Relaxed structures: Fm-3m TaN(100) on Fm-3m SrO(100)

5 cells of TaN(100) on 4 of SrO(100), with [031] along [011]; the film is strained by +4.9% and +4.9% in the plane and −1.8% along its normal. The learned potential PET-MAD placed the film on the substrate, for up to three pairs of terminations. DFT then relaxed up to 6 Å on each side of the interface, with the rest of the substrate held and the rest of the film rigid, and the same atoms of each slab alone.

The interface (30 N, 28 O, 28 Sr and 30 Ta atoms), relaxed in r2SCAN+rVV10:
116
Lattice="7.2816 0 0 0 7.2816 0 0 0 43.2" pbc="T T F"
Sr 0 0 7.298
Sr 3.64 0 7.298
Sr 0 3.641 7.298
Sr 3.64 3.641 7.298
O 1.819 1.816 7.369
O 5.46 1.816 7.369
O 1.819 5.457 7.369
O 5.46 5.457 7.369
O 3.639 0.001 9.85
O 7.28 0.001 9.85
Sr 1.821 1.822 9.848
Sr 5.462 1.822 9.848
O 3.639 3.642 9.85
O 7.28 3.642 9.85
Sr 1.821 5.463 9.848
Sr 5.462 5.463 9.848
Sr 0 0 12.43
Sr 3.641 0 12.43
O 1.82 1.82 12.43
O 5.461 1.82 12.43
Sr 0 3.641 12.43
Sr 3.641 3.641 12.43
O 1.82 5.461 12.43
O 5.461 5.461 12.43
O 0 0 15.004
O 3.641 0 15.004
Sr 1.82 1.82 15.004
Sr 5.461 1.82 15.004
O 0 3.641 15.004
O 3.641 3.641 15.004
Sr 1.82 5.461 15.004
Sr 5.461 5.461 15.004
Sr 0 0 17.579
Sr 3.641 0 17.579
O 1.82 1.82 17.579
O 5.461 1.82 17.579
Sr 0 3.641 17.579
Sr 3.641 3.641 17.579
O 1.82 5.461 17.579
O 5.461 5.461 17.579
O 3.639 0 20.147
O 0 3.642 20.148
O 3.64 3.644 20.053
Sr 5.449 5.46 20.148
O 0.002 0.004 20.196
Sr 1.836 1.828 20.154
Sr 5.454 1.834 20.152
Sr 1.825 5.45 20.15
Sr 3.649 3.652 22.528
Sr 7.277 0.005 22.6
O 1.931 1.83 22.733
O 5.446 1.917 22.732
O 1.826 5.367 22.74
O 5.372 5.464 22.72
Sr 7.271 3.66 22.81
Sr 3.642 7.27 22.821
N 0.165 2.072 24.906
N 2.02 7.119 24.949
N 5.204 0.158 24.978
Ta 2.215 1.873 25.03
N 3.637 3.595 24.99
Ta 1.857 5.019 25.05
N 7.108 5.231 24.995
Ta 5.447 2.245 25.057
Ta 4.995 5.401 25.09
Ta 7.267 0.019 25.473
N 2.786 1.604 27.142
Ta 4.814 0.591 27.175
Ta 0.557 2.303 27.192
N 5.598 2.767 27.19
Ta 3.586 3.732 27.154
N 1.524 4.446 27.209
Ta 6.669 4.736 27.169
N 4.583 5.702 27.203
Ta 2.426 6.64 27.156
N 0.086 7.207 27.37
N 5.106 0.542 29.299
Ta 3.067 1.46 29.319
N 1.018 2.304 29.328
Ta 6.029 2.733 29.35
N 3.87 3.464 29.311
N 6.546 4.954 29.327
Ta 4.239 5.644 29.318
N 2.139 6.665 29.302
Ta 0.013 0.298 29.403
Ta 1.784 4.446 29.367
Ta 5.014 0.67 31.463
N 2.813 1.393 31.483
Ta 0.645 2.126 31.463
N 5.726 2.849 31.483
Ta 3.557 3.582 31.463
N 1.357 4.306 31.483
Ta 6.47 5.039 31.463
N 4.269 5.762 31.483
Ta 2.101 6.495 31.463
N 7.182 7.218 31.483
N 5.319 0.812 33.584
N 0.95 2.268 33.584
N 3.863 3.725 33.584
N 6.776 5.181 33.584
N 2.407 6.638 33.584
Ta 0.22 0.079 33.666
Ta 3.132 1.536 33.666
Ta 6.045 2.992 33.666
Ta 1.676 4.448 33.666
Ta 4.588 5.905 33.666
Ta 5.07 0.717 35.612
Ta 0.701 2.173 35.612
Ta 3.613 3.629 35.612
Ta 6.526 5.085 35.612
Ta 2.157 6.542 35.612
N 0.004 0.002 35.893
N 2.916 1.458 35.893
N 5.829 2.914 35.893
N 1.46 4.37 35.893
N 4.373 5.827 35.893

The strained slab of Fm-3m TaN(100) alone (30 N and 30 Ta atoms), relaxed in r2SCAN+rVV10:
60
Lattice="7.2816 0 0 0 7.2816 0 0 0 25.6" pbc="T T F"
N 0.881 2.218 7.306
N 3.675 3.785 7.259
N 2.237 6.604 7.272
N 5.008 0.856 7.436
N 6.582 5.048 7.519
Ta 2.99 1.827 7.567
Ta 1.542 4.44 7.638
Ta 4.111 5.788 7.587
Ta 6.165 2.746 7.657
Ta 0.227 7.061 7.667
Ta 3.439 3.772 9.511
Ta 5.122 0.956 9.614
N 2.821 1.367 9.576
Ta 0.656 1.925 9.595
N 5.537 3.138 9.621
N 4.248 5.914 9.568
Ta 2.094 6.545 9.624
N 6.855 7.029 9.649
N 1.27 3.919 9.68
Ta 6.777 4.955 9.689
Ta 7.145 0.228 11.737
N 4.984 0.433 11.723
N 3.677 3.564 11.67
Ta 3.095 1.549 11.801
N 0.874 2.228 11.752
Ta 5.888 2.744 11.762
Ta 1.554 4.512 11.759
N 6.459 4.971 11.779
Ta 4.039 5.707 11.774
N 2.028 6.782 11.759
Ta 4.929 0.681 13.876
N 2.729 1.405 13.895
Ta 0.56 2.138 13.876
N 5.641 2.861 13.895
Ta 3.473 3.594 13.876
N 1.272 4.317 13.895
Ta 6.386 5.05 13.876
N 4.185 5.774 13.895
Ta 2.017 6.506 13.876
N 7.098 7.23 13.895
N 5.235 0.824 15.996
N 0.866 2.28 15.996
N 3.779 3.736 15.996
N 6.691 5.193 15.996
N 2.322 6.649 15.996
Ta 0.135 0.091 16.079
Ta 3.048 1.547 16.079
Ta 5.96 3.004 16.079
Ta 1.592 4.46 16.079
Ta 4.504 5.916 16.079
Ta 4.986 0.728 18.024
Ta 0.617 2.184 18.024
Ta 3.529 3.641 18.024
Ta 6.442 5.097 18.024
Ta 2.073 6.553 18.024
N 7.201 0.013 18.306
N 2.832 1.469 18.306
N 5.745 2.926 18.306
N 1.376 4.382 18.306
N 4.288 5.838 18.306
